Relaxed crystal structures

Ti4C2Bi2O (P-3m1), relaxed in r2SCAN:
{"group": "P-3m1", "cell": {"a": 3.164, "c": 16.171}, "sites": [["O", "1a", 0, 0, 0], ["Ti", "2d", "1/3", "2/3", 0.0814], ["C", "2d", "2/3", "1/3", 0.1515], ["Ti", "2c", 0, 0, 0.2187], ["Bi", "2d", "1/3", "2/3", 0.3712]]}

Ti4Pb2C2O (P-3m1), relaxed in r2SCAN:
{"group": "P-3m1", "cell": {"a": 3.126, "c": 16.152}, "sites": [["O", "1a", 0, 0, 0], ["Ti", "2d", "1/3", "2/3", 0.0831], ["C", "2d", "2/3", "1/3", 0.1533], ["Ti", "2c", 0, 0, 0.222], ["Pb", "2d", "1/3", "2/3", 0.3833]]}

KTi9Ta3C8O6 (P31m), relaxed in r2SCAN:
{"group": "P31m", "cell": {"a": 5.284, "c": 14.066}, "sites": [["C", "2b", "1/3", "2/3", 0], ["Ta", "3c", 0.349, 0, 0.0956], ["C", "3c", 0.6638, 0, 0.1866], ["Ti", "1a", 0, 0, 0.268], ["Ti", "2b", "1/3", "2/3", 0.2811], ["O", "3c", 0.3329, 0, 0.347], ["K", "1a", 0, 0, 0.5048], ["O", "3c", 0.6668, 0, 0.6634], ["Ti", "1a", 0, 0, 0.742], ["Ti", "2b", "1/3", "2/3", 0.7285], ["C", "3c", 0.3325, 0, 0.8241], ["Ti", "3c", 0.645, 0, 0.9101]]}

KTi13Ta3C11O8 (P3m1), relaxed in r2SCAN:
{"group": "P3m1", "cell": {"a": 6.084, "c": 14.164}, "sites": [["C", "3d", 0.5008, 0.4992, 0], ["Ta", "3d", 0.169, 0.831, 0.092], ["Ti", "1c", "2/3", "1/3", 0.0889], ["C", "1b", "1/3", "2/3", 0.1818], ["C", "3d", 0.8322, 0.1678, 0.183], ["Ti", "1a", 0, 0, 0.2705], ["Ti", "3d", 0.5014, 0.4986, 0.2731], ["O", "1c", "2/3", "1/3", 0.341], ["O", "3d", 0.1639, 0.8361, 0.3407], ["K", "1a", 0, 0, 0.5043], ["O", "3d", 0.8325, 0.1675, 0.6654], ["O", "1b", "1/3", "2/3", 0.6665], ["Ti", "1a", 0, 0, 0.7409], ["Ti", "3d", 0.4993, 0.5007, 0.7308], ["C", "3d", 0.1655, 0.8345, 0.8234], ["C", "1c", "2/3", "1/3", 0.8253], ["Ti", "3d", 0.8275, 0.1725, 0.91], ["Ti", "1b", "1/3", "2/3", 0.9125]]}

KTi17Ta3C14O10 (P-3m1), relaxed in r2SCAN:
{"group": "P-3m1", "cell": {"a": 6.091, "c": 16.601}, "sites": [["Ta", "1a", 0, 0, 0], ["Ti", "3e", 0.5, 0, 0], ["O", "2d", "2/3", "1/3", 0.0739], ["C", "6i", 0.1674, 0.8326, 0.076], ["Ta", "2d", "1/3", "2/3", 0.1514], ["Ti", "6i", 0.8365, 0.1635, 0.154], ["C", "2c", 0, 0, 0.2278], ["C", "6i", 0.5025, 0.4975, 0.2292], ["Ti", "2d", "2/3", "1/3", 0.3057], ["Ti", "6i", 0.1667, 0.8333, 0.3056], ["O", "2d", "1/3", "2/3", 0.3617], ["O", "6i", 0.8361, 0.1639, 0.3641], ["K", "1b", 0, 0, 0.5]]}

NaTi17Ta3C14O10 (P-3m1), relaxed in r2SCAN:
{"group": "P-3m1", "cell": {"a": 6.091, "c": 15.711}, "sites": [["Ta", "1a", 0, 0, 0], ["Ti", "3e", 0.5, 0, 0], ["O", "2d", "2/3", "1/3", 0.0781], ["C", "6i", 0.1674, 0.8326, 0.0803], ["Ta", "2d", "1/3", "2/3", 0.1598], ["Ti", "6i", 0.8365, 0.1635, 0.1627], ["C", "2c", 0, 0, 0.2402], ["C", "6i", 0.5028, 0.4972, 0.2423], ["Ti", "2d", "2/3", "1/3", 0.3235], ["Ti", "6i", 0.1672, 0.8328, 0.3227], ["O", "2d", "1/3", "2/3", 0.3812], ["O", "6i", 0.8377, 0.1623, 0.385], ["Na", "1b", 0, 0, 0.5]]}

LiTi17Ta3C14O10 (P-3m1), relaxed in r2SCAN:
{"group": "P-3m1", "cell": {"a": 6.094, "c": 14.901}, "sites": [["Ta", "1a", 0, 0, 0], ["Ti", "3e", 0.5, 0, 0], ["O", "2d", "2/3", "1/3", 0.0824], ["C", "6i", 0.1674, 0.8326, 0.0847], ["Ta", "2d", "1/3", "2/3", 0.1684], ["Ti", "6i", 0.8365, 0.1635, 0.1715], ["C", "2c", 0, 0, 0.2525], ["C", "6i", 0.5032, 0.4968, 0.2555], ["Ti", "2d", "2/3", "1/3", 0.3407], ["Ti", "6i", 0.1675, 0.8325, 0.3402], ["O", "2d", "1/3", "2/3", 0.4011], ["O", "6i", 0.8402, 0.1598, 0.4059], ["Li", "1b", 0, 0, 0.5]]}

NaTi9Ta3C8O6 (P31m), relaxed in r2SCAN:
{"group": "P31m", "cell": {"a": 5.28, "c": 13.308}, "sites": [["C", "2b", "1/3", "2/3", 0], ["Ta", "3c", 0.3488, 0, 0.1011], ["C", "3c", 0.6629, 0, 0.1974], ["Ti", "1a", 0, 0, 0.282], ["Ti", "2b", "1/3", "2/3", 0.2981], ["O", "3c", 0.3297, 0, 0.3671], ["Na", "1a", 0, 0, 0.5053], ["O", "3c", 0.6701, 0, 0.6439], ["Ti", "1a", 0, 0, 0.7286], ["Ti", "2b", "1/3", "2/3", 0.7121], ["C", "3c", 0.3334, 0, 0.814], ["Ti", "3c", 0.6452, 0, 0.905]]}

LiTi20TaC12O11 (P31m), relaxed in PBEsol:
{"group": "P31m", "cell": {"a": 5.21, "c": 20.101}, "sites": [["Ta", "1a", 0, 0, 0.0018], ["Ti", "2b", "1/3", "2/3", -0.0001], ["C", "3c", 0.3346, 0, 0.0656], ["Ti", "3c", 0.6516, 0, 0.1212], ["O", "2b", "1/3", "2/3", 0.1856], ["Ti", "3c", 0.3495, 0, 0.25], ["C", "3c", 0.6655, 0, 0.3074], ["Ti", "1a", 0, 0, 0.3649], ["Ti", "2b", "1/3", "2/3", 0.3745], ["O", "3c", 0.3246, 0, 0.4212], ["Li", "1a", 0, 0, 0.4978], ["O", "3c", 0.6747, 0, 0.5767], ["Ti", "1a", 0, 0, 0.6313], ["Ti", "2b", "1/3", "2/3", 0.6242], ["C", "3c", 0.3363, 0, 0.6902], ["Ti", "3c", 0.6639, 0, 0.7473], ["O", "1a", 0, 0, 0.8144], ["O", "2b", "1/3", "2/3", 0.8142], ["Ti", "3c", 0.3353, 0, 0.8811], ["C", "3c", 0.6646, 0, 0.9365]]}

LiTi16Ta5C14O9 (P31m), relaxed in r2SCAN:
{"group": "P31m", "cell": {"a": 5.289, "c": 20.414}, "sites": [["Ta", "3c", 0.654, 0, 0], ["C", "2b", "1/3", "2/3", 0.0661], ["Ti", "3c", 0.3544, 0, 0.1294], ["C", "3c", 0.6694, 0, 0.1877], ["Ti", "1a", 0, 0, 0.2498], ["Ta", "2b", "1/3", "2/3", 0.2523], ["C", "3c", 0.3314, 0, 0.3153], ["Ti", "3c", 0.6641, 0, 0.3775], ["O", "1a", 0, 0, 0.4259], ["O", "2b", "1/3", "2/3", 0.423], ["Li", "1a", 0, 0, 0.519], ["O", "3c", 0.32, 0, 0.5807], ["Ti", "3c", 0.6633, 0, 0.6304], ["C", "1a", 0, 0, 0.693], ["C", "2b", "1/3", "2/3", 0.693], ["Ti", "3c", 0.3323, 0, 0.7487], ["O", "3c", 0.6707, 0, 0.8153], ["Ti", "1a", 0, 0, 0.8841], ["Ti", "2b", "1/3", "2/3", 0.8803], ["C", "3c", 0.3355, 0, 0.9371]]}

LiTi16Ta5C14O9 (Cm), relaxed in r2SCAN:
{"group": "Cm", "cell": {"a": 5.289, "b": 9.16, "c": 20.12, "beta": 95.09}, "sites": [["Ta", "2a", 0.346, 0, 0], ["Ta", "4b", 0.3271, 0.327, 0], ["C", "4b", 0.0227, 0.3334, 0.0674], ["Ti", "2a", 0.6899, 0, 0.1318], ["Ti", "4b", 0.7218, 0.3227, 0.1319], ["C", "2a", 0.3949, 0, 0.1912], ["C", "4b", 0.3994, 0.3348, 0.1912], ["Ti", "2a", 0.0854, 0, 0.2541], ["Ta", "4b", 0.0871, 0.3336, 0.2571], ["C", "2a", 0.7772, 0, 0.3208], ["C", "4b", 0.7742, 0.3341, 0.3214], ["Ti", "2a", 0.4578, 0, 0.384], ["Ti", "4b", 0.4647, 0.3326, 0.384], ["O", "2a", 0.1355, 0, 0.4326], ["O", "4b", 0.1512, 0.3391, 0.4325], ["Li", "2a", 0.8296, 0, 0.5053], ["O", "2a", 0.535, 0, 0.5735], ["O", "4b", 0.5166, 0.3394, 0.5735], ["Ti", "2a", 0.2093, 0, 0.623], ["Ti", "4b", 0.2047, 0.3317, 0.6232], ["C", "2a", 0.8945, 0, 0.6873], ["C", "4b", 0.8945, 0.3334, 0.6873], ["Ti", "2a", 0.5814, 0, 0.744], ["Ti", "4b", 0.5799, 0.3339, 0.7441], ["O", "2a", 0.2658, 0, 0.8118], ["O", "4b", 0.2719, 0.3354, 0.8118], ["Ti", "2a", 0.9601, 0, 0.8819], ["Ti", "4b", 0.9588, 0.3333, 0.8781], ["C", "2a", 0.643, 0, 0.9359], ["C", "4b", 0.6461, 0.3323, 0.9359]]}

LiTi16Ta5C14O9 (P1), relaxed in r2SCAN:
{"group": "P1", "cell": {"a": 6.862, "b": 6.842, "c": 10.947, "alpha": 108.01, "beta": 79.09, "gamma": 107.34}, "sites": [["O", "1a", 0.326, 0.109, 0.022], ["Li", "1a", 0.6483, 0.2012, 0.0391], ["O", "1a", 0.9635, 0.341, 0.0658], ["Ti", "1a", 0.2818, 0.4327, 0.0863], ["O", "1a", 0.6192, 0.5519, 0.1056], ["Ti", "1a", 0.9542, 0.6623, 0.133], ["C", "1a", 0.2657, 0.7556, 0.1464], ["Ti", "1a", 0.5744, 0.8636, 0.1704], ["O", "1a", 0.9161, 0.9701, 0.1933], ["Ti", "1a", 0.2417, 0.0749, 0.2089], ["O", "1a", 0.5745, 0.1825, 0.2291], ["Ti", "1a", 0.9056, 0.302, 0.2575], ["C", "1a", 0.222, 0.4, 0.2746], ["Ti", "1a", 0.5445, 0.5204, 0.3033], ["C", "1a", 0.8699, 0.6183, 0.3172], ["Ta", "1a", 0.2011, 0.7367, 0.3446], ["C", "1a", 0.5319, 0.841, 0.3622], ["Ti", "1a", 0.8477, 0.9493, 0.3937], ["C", "1a", 0.1787, 0.0588, 0.4083], ["Ti", "1a", 0.5052, 0.1645, 0.4365], ["C", "1a", 0.8276, 0.2708, 0.4507], ["Ta", "1a", 0.1563, 0.3785, 0.4733], ["C", "1a", 0.4841, 0.4896, 0.4931], ["Ta", "1a", 0.8078, 0.6017, 0.5212], ["C", "1a", 0.1316, 0.7141, 0.5488], ["Ta", "1a", 0.4594, 0.8255, 0.568], ["C", "1a", 0.7881, 0.9334, 0.5914], ["Ti", "1a", 0.1107, 0.0384, 0.6046], ["C", "1a", 0.4379, 0.1457, 0.6332], ["Ti", "1a", 0.7686, 0.2561, 0.6493], ["C", "1a", 0.0837, 0.3632, 0.6798], ["Ta", "1a", 0.4135, 0.4671, 0.6967], ["C", "1a", 0.7458, 0.5854, 0.7242], ["Ti", "1a", 0.0707, 0.6878, 0.7407], ["C", "1a", 0.3935, 0.8038, 0.767], ["Ti", "1a", 0.7131, 0.8991, 0.7833], ["O", "1a", 0.0458, 0.0203, 0.806], ["Ti", "1a", 0.3668, 0.1269, 0.8318], ["O", "1a", 0.7001, 0.2346, 0.8545], ["Ti", "1a", 0.042, 0.3352, 0.8713], ["C", "1a", 0.3502, 0.4485, 0.8951], ["Ti", "1a", 0.6626, 0.5512, 0.9089], ["O", "1a", -0.0036, 0.6438, 0.9342], ["Ti", "1a", 0.3281, 0.7686, 0.955], ["O", "1a", 0.6414, 0.8698, 0.9769]]}

LiTi16Ta5C14O9 (P1), relaxed in r2SCAN:
{"group": "P1", "cell": {"a": 5.291, "b": 5.325, "c": 19.744, "alpha": 91.8, "beta": 85.97, "gamma": 119.91}, "sites": [["Li", "1a", 0.3703, 0.6835, 0.0012], ["Ti", "1a", 0.6674, 0.3102, 0.0035], ["O", "1a", 0.3288, 0.011, 0.0558], ["O", "1a", 0.6482, 0.6153, 0.0608], ["O", "1a", 1.0081, 0.3876, 0.0601], ["Ti", "1a", 0.9941, 0.7294, 0.1098], ["Ti", "1a", 0.2693, 0.3085, 0.1095], ["O", "1a", 0.9328, 0.0048, 0.1767], ["O", "1a", 0.2159, 0.6526, 0.1771], ["O", "1a", 0.5632, 0.3542, 0.179], ["Ti", "1a", 0.2322, 0.0127, 0.2441], ["Ti", "1a", 0.5745, 0.6772, 0.2431], ["Ti", "1a", 0.8918, 0.3291, 0.2423], ["C", "1a", 0.5497, 0.0052, 0.3001], ["C", "1a", 0.8761, 0.6698, 0.2999], ["C", "1a", 0.213, 0.337, 0.3], ["Ti", "1a", 0.8607, 0.0024, 0.3683], ["Ta", "1a", 0.193, 0.6667, 0.3643], ["Ti", "1a", 0.5286, 0.3386, 0.3648], ["C", "1a", 0.1729, 0.0034, 0.4317], ["C", "1a", 0.5127, 0.6673, 0.4316], ["C", "1a", 0.8428, 0.3337, 0.4314], ["Ta", "1a", 0.4756, 0.0016, 0.492], ["Ti", "1a", 0.8249, 0.646, 0.4912], ["Ti", "1a", 0.1805, 0.3537, 0.4912], ["C", "1a", 0.1382, 0.6661, 0.5586], ["C", "1a", 0.4706, 0.3319, 0.5587], ["Ti", "1a", 0.1408, -0.0038, 0.6267], ["Ta", "1a", 0.4399, 0.6475, 0.626], ["Ta", "1a", 0.7922, 0.3489, 0.6262], ["C", "1a", 0.4374, -0.006, 0.6877], ["C", "1a", 0.7786, 0.6677, 0.6875], ["C", "1a", 0.105, 0.3274, 0.6874], ["Ti", "1a", 0.7588, -0.0056, 0.7511], ["Ti", "1a", 0.0907, 0.6639, 0.7539], ["Ta", "1a", 0.4212, 0.3274, 0.7543], ["C", "1a", 0.0691, -0.0074, 0.8189], ["C", "1a", 0.4048, 0.6622, 0.8191], ["C", "1a", 0.7402, 0.3261, 0.8186], ["Ti", "1a", 0.3848, -0.0134, 0.876], ["Ti", "1a", 0.7303, 0.6678, 0.8767], ["Ti", "1a", 0.0496, 0.324, 0.8765], ["O", "1a", 0.6934, 0.0075, 0.94], ["O", "1a", 0.0188, 0.6278, 0.9376], ["O", "1a", 0.4082, 0.3395, 0.9397]]}
